Relaxed surfaces of CrGaMo2O8 (Immm)

Miller indices refer to the conventional cell with roughly a = 6.4 Å, b = 6.5 Å, c = 6.2 Å. A slab's termination, or an adsorbate's site, needn't be the most stable one. Unless it was free, the lattice is the bulk crystal's, which may come from another functional.

A (010) slab with OH added as an adsorbate (3 Cr, 3 Ga, 1 H, 6 Mo and 25 O atoms, net moment 14 μB), relaxed in r2SCAN+U with the first 12 atoms held:
38
Lattice="6.1657 0 0 0 6.3656 0 0 0 23.616" pbc="T T F"
O 3.092 6.364 6.022
O 5.973 6.364 6.081
Mo 4.502 6.363 7.072
O 1.493 1.967 7.164
O 4.604 1.962 7.194
O 1.494 4.394 7.165
O 4.603 4.4 7.194
Cr 3.03 3.18 7.395
Ga 6.137 3.181 7.404
Mo 1.431 6.363 7.403
O 3.171 6.365 8.604
O 6.079 6.364 8.602
O 3.063 3.181 9.281
O 6.149 3.181 9.296
Ga 3.086 0 10.533
O 1.533 1.278 10.537
O 1.535 5.085 10.536
Cr 6.16 6.364 10.548
O 4.637 1.285 10.591
Mo 1.535 3.182 10.577
Mo 4.586 3.182 10.563
O 4.636 5.078 10.592
O 3.068 3.179 11.844
O 6.149 3.181 11.815
O 3.072 0.001 12.521
O 0.012 6.362 12.546
Mo 4.605 0.013 13.673
Ga 0.004 3.196 13.672
O 1.471 1.926 13.872
O 4.689 1.897 13.893
Cr 3.065 3.193 13.936
O 1.476 4.454 13.852
O 4.682 4.46 13.925
Mo 1.49 0.007 14.103
O 2.985 6.354 15.038
O 0.064 6.362 15.114
O 2.963 3.144 15.764
H 3.571 3.746 16.205

A (010) slab with O added as an adsorbate (3 Cr, 3 Ga, 6 Mo and 25 O atoms, net moment 13 μB), relaxed in r2SCAN+U with the first 12 atoms held:
37
Lattice="6.1657 0 0 0 6.3656 0 0 0 23.616" pbc="T T F"
O 3.092 6.364 6.022
O 5.973 6.364 6.081
Mo 4.502 6.363 7.072
O 1.493 1.967 7.164
O 4.604 1.962 7.194
O 1.494 4.394 7.165
O 4.603 4.4 7.194
Cr 3.03 3.18 7.395
Ga 6.137 3.181 7.404
Mo 1.431 6.363 7.403
O 3.171 6.365 8.604
O 6.079 6.364 8.602
O 3.087 3.187 9.285
O 6.149 3.186 9.301
Ga 3.079 0.004 10.533
Cr 6.161 0.005 10.54
O 1.527 1.293 10.507
O 1.526 5.088 10.517
O 4.629 1.283 10.611
Mo 1.569 3.188 10.584
Mo 4.608 3.186 10.573
O 4.632 5.082 10.619
O 0.013 3.184 11.826
O 3.077 3.187 11.857
O 0.076 0.009 12.509
O 2.984 6.36 12.51
Ga 0.042 3.175 13.667
Mo 4.708 6.358 13.684
O 1.585 1.97 13.889
O 4.651 1.96 13.911
O 1.58 4.393 13.901
O 4.663 4.389 13.924
Mo 1.665 6.35 14.009
Cr 3.137 3.167 14.133
O 0.169 0.003 14.979
O 3.06 0.002 15.076
O 3.087 3.187 15.686

A (010) slab with O added as an adsorbate (3 Cr, 3 Ga, 6 Mo and 25 O atoms, net moment 13 μB), relaxed in r2SCAN+U with the first 12 atoms held:
37
Lattice="6.1657 0 0 0 6.3656 0 0 0 23.616" pbc="T T F"
O 3.092 6.364 6.022
O 5.973 6.364 6.081
Mo 4.502 6.363 7.072
O 1.493 1.967 7.164
O 4.604 1.962 7.194
O 1.494 4.394 7.165
O 4.603 4.4 7.194
Cr 3.03 3.18 7.395
Ga 6.137 3.181 7.404
Mo 1.431 6.363 7.403
O 3.171 6.365 8.604
O 6.079 6.364 8.602
O 3.073 3.181 9.281
O 6.14 3.182 9.296
Cr 0.007 0 10.543
Ga 3.088 0.001 10.532
O 1.532 1.284 10.508
O 1.533 5.081 10.508
O 4.645 1.285 10.609
Mo 1.543 3.183 10.575
Mo 4.58 3.183 10.569
O 4.646 5.079 10.608
O 6.16 3.181 11.808
O 3.058 3.184 11.858
O 0.1 6.363 12.534
O 2.999 6.365 12.488
Ga 6.133 3.182 13.639
Mo 4.503 6.364 13.7
O 1.506 1.975 13.897
O 4.596 1.97 13.897
O 1.504 4.388 13.897
O 4.599 4.393 13.895
Mo 1.398 6.362 14.017
Cr 3.06 3.179 14.148
O 2.905 6.361 14.984
O 0.016 -0.001 15.098
O 3.061 3.187 15.694

A (010) slab with O2H added as an adsorbate (3 Cr, 3 Ga, 1 H, 6 Mo and 26 O atoms, net moment 14 μB), relaxed in r2SCAN+U with the first 12 atoms held:
39
Lattice="6.1657 0 0 0 6.3656 0 0 0 23.616" pbc="T T F"
O 3.092 6.364 6.022
O 5.973 6.364 6.081
Mo 4.502 6.363 7.072
O 1.493 1.967 7.164
O 4.604 1.962 7.194
O 1.494 4.394 7.165
O 4.603 4.4 7.194
Cr 3.03 3.18 7.395
Ga 6.137 3.181 7.404
Mo 1.431 6.363 7.403
O 3.171 6.365 8.604
O 6.079 6.364 8.602
O 3.071 3.186 9.284
O 6.142 3.187 9.298
Ga 3.084 0.006 10.534
Cr 6.165 0.006 10.546
O 1.534 1.287 10.52
O 1.533 5.094 10.533
O 4.636 1.286 10.599
Mo 1.534 3.189 10.577
Mo 4.592 3.187 10.569
O 4.637 5.08 10.608
O 3.057 3.187 11.846
O 6.164 3.181 11.827
O 0.045 0.011 12.54
O 3.046 0.009 12.522
Mo 4.621 0.008 13.656
Ga 0.003 3.19 13.698
O 4.666 1.906 13.837
O 4.679 4.476 13.818
O 1.486 1.941 13.924
Cr 3.097 3.19 13.909
O 1.495 4.439 13.913
Mo 1.514 0.005 14.094
O 3.007 0.005 15.034
O 0.061 0 15.084
O 3.164 3.203 15.77
O 4.525 3.298 16.245
H 4.548 2.537 16.844

A (010) slab with O2H added as an adsorbate (3 Cr, 3 Ga, 1 H, 6 Mo and 26 O atoms, net moment 14 μB), relaxed in r2SCAN+U with the first 12 atoms held:
39
Lattice="6.1657 0 0 0 6.3656 0 0 0 23.616" pbc="T T F"
O 3.092 6.364 6.022
O 5.973 6.364 6.081
Mo 4.502 6.363 7.072
O 1.493 1.967 7.164
O 4.604 1.962 7.194
O 1.494 4.394 7.165
O 4.603 4.4 7.194
Cr 3.03 3.18 7.395
Ga 6.137 3.181 7.404
Mo 1.431 6.363 7.403
O 3.171 6.365 8.604
O 6.079 6.364 8.602
O 3.07 3.187 9.283
O 6.145 3.184 9.298
Ga 3.085 0.006 10.531
Cr 6.165 0.006 10.547
O 1.534 1.286 10.523
O 1.533 5.093 10.534
O 4.636 1.285 10.598
Mo 1.535 3.189 10.578
Mo 4.591 3.187 10.567
O 4.638 5.079 10.603
O 3.059 3.18 11.845
O 6.161 3.182 11.825
O 0.038 0.003 12.545
O 3.046 0.002 12.516
Mo 4.599 0.009 13.657
Ga 0 3.189 13.697
O 4.672 1.9 13.839
O 4.677 4.473 13.834
O 1.476 1.929 13.914
Cr 3.091 3.185 13.912
O 1.489 4.43 13.916
Mo 1.485 0.003 14.094
O 2.993 6.354 15.023
O 0.048 6.348 15.099
O 3.129 3.14 15.77
O 4.48 3.201 16.269
H 4.454 4.044 16.745

A (010) slab with O2H added as an adsorbate (3 Cr, 3 Ga, 1 H, 6 Mo and 26 O atoms, net moment 14 μB), relaxed in r2SCAN+U with the first 12 atoms held:
39
Lattice="6.1657 0 0 0 6.3656 0 0 0 23.616" pbc="T T F"
O 3.092 6.364 6.022
O 5.973 6.364 6.081
Mo 4.502 6.363 7.072
O 1.493 1.967 7.164
O 4.604 1.962 7.194
O 1.494 4.394 7.165
O 4.603 4.4 7.194
Cr 3.03 3.18 7.395
Ga 6.137 3.181 7.404
Mo 1.431 6.363 7.403
O 3.171 6.365 8.604
O 6.079 6.364 8.602
O 3.046 3.181 9.29
O 6.159 3.182 9.303
O 1.534 1.279 10.55
O 1.534 5.084 10.549
Ga 3.088 6.363 10.52
Cr 6.149 6.364 10.538
O 4.636 1.285 10.569
Mo 1.513 3.18 10.598
Mo 4.584 3.181 10.57
O 4.637 5.077 10.568
O 3.092 3.185 11.849
O 6.119 3.182 11.85
O 3.109 6.363 12.499
O 6.128 6.364 12.521
O 1.502 1.875 13.663
O 1.492 4.483 13.675
Mo 4.611 6.362 13.673
Ga 6.158 3.181 13.769
Cr 2.987 3.176 13.877
O 4.641 1.905 13.983
O 4.645 4.467 13.981
Mo 1.514 6.36 14.039
O 2.954 0.005 15.039
O 0.104 0.03 15.086
O 2.445 3.18 15.718
O 0.98 3.216 15.815
H 0.817 2.405 16.321

A (010) slab (3 Cr, 3 Ga, 6 Mo and 24 O atoms, net moment 15 μB), relaxed in r2SCAN+U with the first 12 atoms held:
36
Lattice="6.1657 0 0 0 6.3656 0 0 0 23.616" pbc="T T F"
O 3.092 6.364 6.022
O 5.973 6.364 6.081
Mo 4.502 6.363 7.072
O 1.493 1.967 7.164
O 4.604 1.962 7.194
O 1.494 4.394 7.165
O 4.603 4.4 7.194
Cr 3.03 3.18 7.395
Ga 6.137 3.181 7.404
Mo 1.431 6.363 7.403
O 3.171 6.365 8.604
O 6.079 6.364 8.602
O 3.082 3.181 9.283
O 6.15 3.182 9.292
O 1.528 1.289 10.51
O 1.528 5.074 10.509
O 4.63 1.289 10.607
Mo 1.536 3.182 10.563
Mo 4.622 3.182 10.552
O 4.631 5.074 10.606
Ga 3.079 6.365 10.557
Cr 6.161 6.364 10.558
O 0.008 3.181 11.824
O 3.076 3.182 11.833
O 0.08 6.365 12.514
O 2.986 6.365 12.512
Mo 4.728 0 13.713
Ga 0.022 3.183 13.711
Cr 3.13 3.183 13.721
O 1.555 1.963 13.921
O 1.556 4.401 13.92
Mo 1.656 0 14.044
O 4.666 1.969 13.952
O 4.666 4.396 13.952
O 0.187 6.364 15.036
O 3.067 6.365 15.093
